Relaxed structures: amorphous Al43Hf29Ti28 oxide

A learned potential made each cell by melting and quenching, and DFT then relaxed it at 0 K.

A cell of the glass, with its volume free (Al16Hf11O66Ti10), relaxed in r2SCAN+rVV10:
103
Lattice="10.4101 0 0 0 10.4101 0 0 0 10.4101" pbc="T T T"
O 5.269 2.141 0.034
O 3.263 3.762 0.102
Hf 3.886 5.744 0.065
O 9.44 6.29 0.477
Ti 5.912 7.999 0.752
O 7.497 1.081 0.882
O 7.724 3.948 0.893
Ti 2.009 0.079 1.028
Al 5.857 0.379 0.995
O 2.056 6.338 0.95
Al 9.422 3.59 1.079
O 8.896 8.808 1.112
O 5.203 4.642 1.249
O 0.646 4.257 1.307
O 2.37 1.876 1.444
O 7.178 6.623 1.449
O 4.313 7.341 1.397
O 0.448 10.141 1.649
Hf 4.161 2.884 1.936
O 9.658 2.179 2.11
O 6.482 9.293 2.069
Hf 8.899 0.187 2.248
Ti 8.888 7.23 2.219
O 4.869 0.975 2.309
O 3.089 9.677 2.341
Ti 6.495 4.951 2.543
Hf 1.471 5.39 2.839
Al 3.481 8.031 2.757
O 0.03 6.835 2.875
O 3.21 4.39 3.096
O 5.904 3.319 3.456
O 8.203 5.488 3.469
O 5.537 5.937 3.567
Al 3.83 0.345 3.748
O 7.361 0.749 3.663
Al 10.176 2.356 3.819
O 2.4 7.13 3.814
O 8.492 8.543 3.754
O 4.784 8.299 3.891
O 9.916 0.494 4.019
O 3.561 2.103 3.978
O 0.155 4.26 3.982
Hf 6.507 9.308 4.139
O 8.604 2.891 4.534
O 2.53 9.881 4.734
O 1.183 1.97 4.811
Ti 6.953 2.117 4.821
Ti 4.176 3.56 4.853
Ti 8.965 4.807 4.939
O 5.124 0.159 5.036
Al 5.234 6.838 5.033
Al 0.892 0.148 5.101
Al 9.189 8.223 5.417
O 6.649 7.771 5.549
Ti 2.294 8.148 5.494
O 0.441 8.818 5.549
O 9.362 6.48 5.846
O 5.361 2.632 5.9
O 5.014 5.214 5.944
O 2.736 3.974 6.03
O 3.874 7.295 6.084
O 7.161 0.948 6.355
O 7.617 4.159 6.354
O 1.561 6.616 6.489
Hf 1.259 2.557 6.7
O 10.363 4.187 6.703
Al 5.419 0.596 6.781
O 8.369 9.111 6.752
O 1.275 0.546 6.873
O 9.641 1.844 7.045
Hf 3.292 5.67 7.167
Al 6.142 4.724 7.313
Ti 0.11 5.866 7.407
Al 6.964 8.055 7.399
O 2.707 9.013 7.404
Al 8.499 0.496 7.556
O 5.569 9.255 7.582
O 6.681 6.334 7.76
O 4.437 1.26 8.029
Hf 8.741 3.381 7.978
O 4.532 4.405 8.343
O 2.319 2.802 8.421
O 9.094 5.505 8.466
Hf 1.149 9.826 8.53
O 7.72 1.726 8.71
Ti 4.007 8.828 8.659
O 1.35 5.388 8.829
O 3.559 6.983 8.791
O 9.519 10.091 8.817
O 6.959 4.04 8.934
Al 4.126 2.716 8.957
O 7.678 7.981 9.24
O 0.334 7.909 9.262
O 1.207 0.948 9.819
O 9.838 3.201 9.771
Hf 7.568 5.896 9.78
Al 9.174 8.667 9.779
O 2.684 9.4 9.914
O 5.656 6.602 9.965
Al 7.034 2.515 10.189
Hf 1.421 2.893 10.242
Al 0.7 6.392 10.204
O 5.301 9.503 10.249

A cell of the glass, with its volume free (Al16Hf10O64Ti10), relaxed in r2SCAN+rVV10:
100
Lattice="10.2714 0 0 0 10.2714 0 0 0 10.2714" pbc="T T T"
O 6.476 4.448 0.014
O 0.442 1.521 0.201
O 1.843 3.696 0.246
O 6.386 7.419 0.266
Ti 5.432 5.789 0.517
O 5.484 9.969 0.485
O 3.707 5.116 0.652
O 0.69 6.024 0.701
Al 8.126 7.871 0.653
O 2.768 9.963 0.655
Al 5.568 1.428 0.824
O 4.078 2.294 0.951
O 8.343 6.094 1.081
O 4.086 7.875 1.186
O 9.826 8.45 1.154
O 9.478 3.801 1.276
O 8.821 0.917 1.506
Al 5.739 8.509 1.555
Al 10.139 2.211 1.777
Ti 2.995 3.704 1.776
O 7.448 8.84 2.145
O 1.694 2.414 2.303
Al 8.675 4.964 2.35
O 5.654 5.562 2.337
Al 1.067 6.056 2.437
O 6.128 1.276 2.487
O 1.683 7.687 2.529
Al 7.635 0.28 2.613
Hf 3.152 9.134 2.691
Al 0.246 8.713 2.757
O 2.314 4.997 3.004
O 1.105 10.165 2.962
O 7.699 3.912 3.286
O 5.17 8.572 3.283
O 3.419 0.843 3.422
O 4.333 3.536 3.409
O 9.765 5.903 3.368
O 9.845 2.34 3.554
Ti 6.064 4.677 3.854
Ti 4.922 1.634 3.976
O 7.954 0.804 4.249
Hf 1.295 1.435 4.248
O 7.106 6.275 4.311
O 10.219 8.177 4.428
Al 8.312 2.647 4.482
Al 6.09 7.809 4.604
Al 8.828 6.969 4.663
O 2.938 8.701 4.668
O 6.397 2.859 4.879
Hf 3.105 4.553 4.895
O 7.698 8.435 5.049
O 1.585 3.276 5.181
O 5.268 0.377 5.263
O 1.637 6.071 5.29
Al 1.543 7.827 5.313
O 4.954 5.286 5.351
O 10.123 0.724 5.729
O 4.041 2.713 5.822
O 9.112 3.498 5.903
O 2.369 0.771 6.005
Hf 8.251 10.138 6.031
O 5.074 7.756 6.108
O 9.302 6.329 6.292
Hf 0.45 4.731 6.446
Hf 3.915 9.505 6.525
Ti 5.738 2.261 6.604
O 7.561 1.644 6.835
O 1.99 8.558 6.894
O 2.61 4.597 7.014
O 9.564 8.81 6.964
Ti 2.549 2.491 7.147
Ti 5.359 6.027 7.118
Al 9.168 2.439 7.417
Hf 0.85 10.169 7.381
O 0.714 2.767 7.508
O 7.098 9.097 7.527
O 5.102 0.771 7.647
O 5.93 3.771 7.582
O 7.003 6.345 7.613
Ti 8.443 7.527 7.606
O 9.387 0.853 8.283
O 2.412 0.761 8.36
O 0.581 5.23 8.43
O 4.466 8.906 8.561
O 3.313 3.011 8.733
O 8.562 3.571 8.708
O 4.492 5.943 8.672
Ti 6.097 9.948 8.868
Al 6.833 3.324 9.04
Hf 2.592 5.086 9.138
O 9.209 7.088 9.253
O 0.521 9.296 9.304
O 2.254 7.29 9.473
O 6.52 1.702 9.647
O 7.91 9.402 9.843
Hf 9.459 5.003 9.921
Ti 9.46 0.132 10.012
Al 3.4 8.554 9.957
Al 0.606 7.653 10.052
Hf 2.408 1.609 10.166

A cell of the glass, with its volume free (Al16Hf11O66Ti10), relaxed in r2SCAN+rVV10:
103
Lattice="10.3683 0 0 0 10.3683 0 0 0 10.3683" pbc="T T T"
Al 9.266 4.611 0.141
O 6.032 1.293 0.157
Hf 4.27 2.602 0.227
O 2.903 6.446 0.202
Hf 1.484 9.753 0.207
Hf 9.752 1.692 0.432
O 3.58 0.586 0.649
O 0.488 5.664 0.573
O 5.321 9.108 0.569
Al 6.769 8.041 0.717
Al 4.51 6.32 0.946
Ti 1.57 3.809 1.144
O 0.343 8.131 1.054
O 4.905 4.624 1.519
O 2.758 2.646 1.596
O 2.7 8.835 1.623
O 0.561 0.399 1.742
Al 6.934 0.587 1.659
O 8.275 4.797 1.675
O 8.355 1.587 1.96
Hf 1.661 6.892 1.962
O 6.533 6.922 2.089
O 7.366 9.274 2.078
O 0.01 3.279 2.201
Ti 4.125 9.965 2.197
Al 6.595 5.097 2.322
O 2.07 4.85 2.644
O 3.703 6.638 2.595
O 5.554 0.954 2.731
Al 8.542 3.23 2.66
O 6.79 3.357 2.997
Al 3.991 4.82 3.284
Al 1.283 10.148 3.26
O 0.168 6.297 3.405
Al 6.706 8.243 3.444
O 4.95 8.737 3.401
O 2.994 0.388 3.478
O 1.546 8.383 3.709
O 4.109 3.09 3.893
Ti 0.485 4.399 3.93
O 5.695 5.393 3.863
Ti 5.767 2.3 4.112
O 9.135 3.64 4.313
Hf 3.557 7.637 4.512
O 0.846 0.786 4.623
O 7.663 7.229 4.625
O 3.3 5.51 4.808
O 1.654 3.427 4.913
Ti 0.223 7.443 4.932
O 9.616 9.031 4.908
O 7.427 1.502 5.002
Hf 2.854 1.75 5.106
O 6.617 9.388 5.425
O 0.375 5.354 5.645
Hf 6.551 5.774 5.646
O 4.899 1.418 5.69
O 6.254 3.68 5.707
O 5.071 7.139 5.673
O 1.899 7.144 5.819
Al 8.15 8.45 6.012
O 3.667 9.078 6.05
Hf 8.381 2.888 6.102
Ti 0.094 0.21 6.248
Al 6.495 0.643 6.309
Ti 2.299 5.076 6.258
O 9.507 7.278 6.643
Al 5.412 8.655 6.637
O 8.33 4.848 6.72
O 1.948 1.284 6.813
O 3.398 3.518 6.873
O 1.006 9.285 6.925
O 9.872 1.963 6.988
O 8.602 9.877 7.102
O 6.937 7.503 7.223
Ti 5.241 3.424 7.368
Ti 9.807 5.67 7.408
O 6.962 2.087 7.525
O 5.611 5.253 7.489
Hf 2.565 8.103 7.532
O 3.038 6.027 7.735
O 5.834 10.145 7.729
O 1.03 4.49 7.892
O 4.619 8.065 8.233
Hf 1.771 2.506 8.355
Al 5.814 6.743 8.418
O 0.944 6.966 8.671
O 3.734 1.709 8.834
Al 8.634 9.62 8.833
O 2.734 9.408 9.061
O 5.661 3.396 9.205
Al 2.063 5.571 9.201
O 9.029 5.801 9.185
Al 7.1 2.175 9.336
O 10.276 9.168 9.303
Hf 4.591 10.09 9.324
O 0.99 1.111 9.597
O 8.333 0.731 9.679
O 2.74 3.945 9.8
Ti 9.943 7.405 9.911
O 8.06 8.242 9.853
O 8.322 3.165 10.062
O 0.3 3.37 10.093
O 5.831 6.638 10.145

A cell of the glass, with its volume free (Al14Hf10O63Ti11), relaxed in r2SCAN+rVV10:
98
Lattice="10.3438 0 0 0 10.3438 0 0 0 10.3438" pbc="T T T"
O 1.258 10.036 0.058
O 4.08 3.075 0.294
O 4.133 5.945 0.391
O 6.812 8.606 0.485
O 0.221 2.276 0.564
O 1.449 6.756 0.659
O 3.621 8.486 0.669
O 6.336 4.06 0.769
O 6.621 1.051 0.855
Hf 8.575 1.744 0.93
Hf 2.211 2.219 0.955
Ti 5.28 7.567 0.986
O 9.791 8.597 0.984
O 3.782 0.661 1.249
O 9.85 5.163 1.234
Hf 7.846 5.091 1.729
Al 8.136 8.736 1.659
Hf 4.62 4.507 1.776
Al 0.559 9.91 1.768
Al 5.294 1.312 1.94
Ti 0.338 6.948 1.943
O 5.966 6.164 2.1
O 2.562 3.778 2.181
O 9.359 0.361 2.305
O 8.46 7.064 2.308
O 8.333 3.148 2.376
O 1.73 0.779 2.505
O 5.15 8.614 2.506
O 1.394 8.558 2.602
Hf 3.234 9.4 2.733
O 5.244 2.818 2.88
O 7.561 9.309 3.282
O 0.874 6.027 3.546
O 5.106 0.465 3.572
O 3.996 5.192 3.632
O 0.526 2.766 3.867
O 8.01 5.135 3.886
Al 7.923 6.912 4.014
Al 8.793 0.048 4.083
Hf 2.049 4.262 4.089
Al 5.941 9.162 4.055
Hf 8.941 3.314 4.297
O 3.648 7.858 4.259
Ti 1.464 1.176 4.516
O 7.938 1.551 4.528
Al 4.768 2.076 4.453
O 3.098 2.585 4.598
O 6.315 7.368 4.577
O 0.125 0.023 4.676
O 2.792 10.146 4.693
Ti 4.71 6.406 4.788
O 9.3 7.641 4.754
Al 0.24 6.437 5.246
O 0.112 4.579 5.509
O 2.589 5.6 5.653
O 5.722 9.682 5.816
O 8.255 9.881 5.775
O 5.799 2.23 5.896
Hf 2.814 8.642 6.047
Al 6.964 0.775 6.088
O 5.29 5.045 6.123
O 1.027 7.871 6.075
O 8.162 3.442 6.199
O 1.492 1.63 6.349
O 4.435 7.387 6.618
Al 6.441 3.801 6.733
Hf 9.465 8.635 6.679
O 9.406 6.364 6.773
Ti 3.553 5.381 7.15
Ti 9.466 4.477 7.167
Al 5.79 8.46 7.159
O 7.427 7.874 7.443
O 3.353 3.682 7.687
O 2.757 9.614 7.745
O 7.556 4.983 7.845
O 7.092 0.552 7.875
O 10.306 10.257 7.906
Ti 0.98 1.47 7.966
O 0.017 3.041 8.111
O 5.885 3.372 8.43
O 2.712 6.346 8.386
Ti 8.361 6.654 8.569
O 9.612 8.028 8.722
O 5.294 8.915 8.819
Ti 4.232 2.616 8.916
O 9.853 5.366 8.872
O 4.916 0.913 9.195
O 2.487 1.594 9.216
Ti 6.61 10.276 9.445
Al 7.019 4.288 9.475
Al 10.059 9.476 9.6
Hf 3.393 9.911 9.576
O 8.594 0.106 10.004
O 8.443 3.349 9.993
Al 2.525 5.829 10.019
Ti 10.311 4.088 10.094
O 1.789 4.194 10.1
O 7.52 6.015 10.092

A cell of the glass, with its volume free (Al16Hf11O66Ti10), relaxed in r2SCAN+rVV10:
103
Lattice="10.5234 0 0 0 10.5234 0 0 0 10.5234" pbc="T T T"
Ti 6.108 2.163 0.008
Al 1.82 2.403 0.022
O 5.731 7.136 0.043
O 1.079 7.341 0.117
O 4.478 0.627 0.185
Ti 8.862 0.288 0.304
O 4.826 3.65 0.334
O 0.184 3.02 0.379
Hf 9.459 7.463 0.421
Al 4.224 6.548 0.819
O 3.572 8.198 0.775
O 0.04 0.135 0.859
O 8.242 9.158 0.898
O 9.529 5.275 1.167
O 7.917 1.421 1.295
O 2.41 1.839 1.606
O 7.873 6.964 1.637
Ti 1.898 8.249 1.639
Al 10.47 3.916 1.886
O 5.611 9.57 1.931
O 5.58 2.034 1.997
Al 1.114 0.706 2.091
Al 4.879 3.826 2.174
O 4.181 5.508 2.224
O 10.516 8.058 2.153
Hf 4.158 0.497 2.273
O 2.307 9.952 2.419
Al 7.312 2.43 2.598
O 6.607 4.098 2.64
O 9.05 3.31 2.813
O 1.275 4.43 2.816
Hf 8.062 5.425 2.831
Hf 7.253 8.576 2.777
O 2.173 7.105 2.941
O 0.084 1.12 3.427
O 3.939 3.442 3.688
O 6.68 6.756 3.712
Hf 2.768 5.184 3.822
O 7.631 1.507 4.041
O 8.869 8.353 4.045
Hf 0.224 7.439 4.112
O 4.67 0.714 4.191
O 9.462 5.748 4.23
Al 9.3 2.118 4.25
O 6.871 9.582 4.485
Al 0.557 0.288 4.954
Al 6.306 0.662 5.019
O 2.218 0.792 5.13
O 0.689 9.068 5.133
O 4.309 6.046 5.172
O 1.709 6.397 5.192
Al 6.023 6.354 5.298
O 9.099 3.453 5.419
Hf 3.79 2.309 5.479
Al 7.984 8.571 5.594
O 9.831 1.186 5.749
O 5.837 2.29 5.697
O 2.21 3.641 5.667
O 7.033 5.064 5.975
Ti 9.102 5.236 6.085
O 6.536 7.742 6.261
O 3.697 8.892 6.282
O 9.367 7.19 6.354
Al 2.626 10.263 6.503
Hf 3.115 6.945 6.551
O 0.237 4.943 6.722
O 6.185 10.389 6.776
Al 9.342 2.472 6.913
O 8.746 9.552 6.882
O 4.418 3.708 7.101
O 3.433 1.13 7.233
Hf 6.457 3.442 7.208
Ti 1.547 3.92 7.329
Al 5.307 8.833 7.294
O 7.757 1.788 7.41
O 1.059 10.081 7.41
Ti 10.35 8.469 7.454
O 0.356 2.433 7.848
O 8.611 4.072 7.77
O 2.755 5.338 7.804
O 1.486 7.514 7.81
O 4.768 7.149 7.891
Ti 7.599 0.028 7.99
Al 0.585 0.792 8.558
O 5.969 4.946 8.676
O 6.724 8.643 8.701
O 4.391 9.706 8.711
O 5.218 2.25 8.863
Ti 6.411 6.716 8.917
O 9.405 0.538 9.018
Al 3.823 0.891 8.959
Ti 4.152 4.186 8.986
O 9.779 8.357 9.097
O 2.568 3.274 9.202
O 0.467 5.093 9.22
Ti 1.741 6.309 9.266
O 2.016 0.902 9.58
O 8.246 6.227 9.562
Hf 9.106 4.395 9.718
O 6.898 0.352 9.78
O 3.348 5.7 10.094
O 7.516 3.254 10.167
Hf 5.515 9.323 10.33
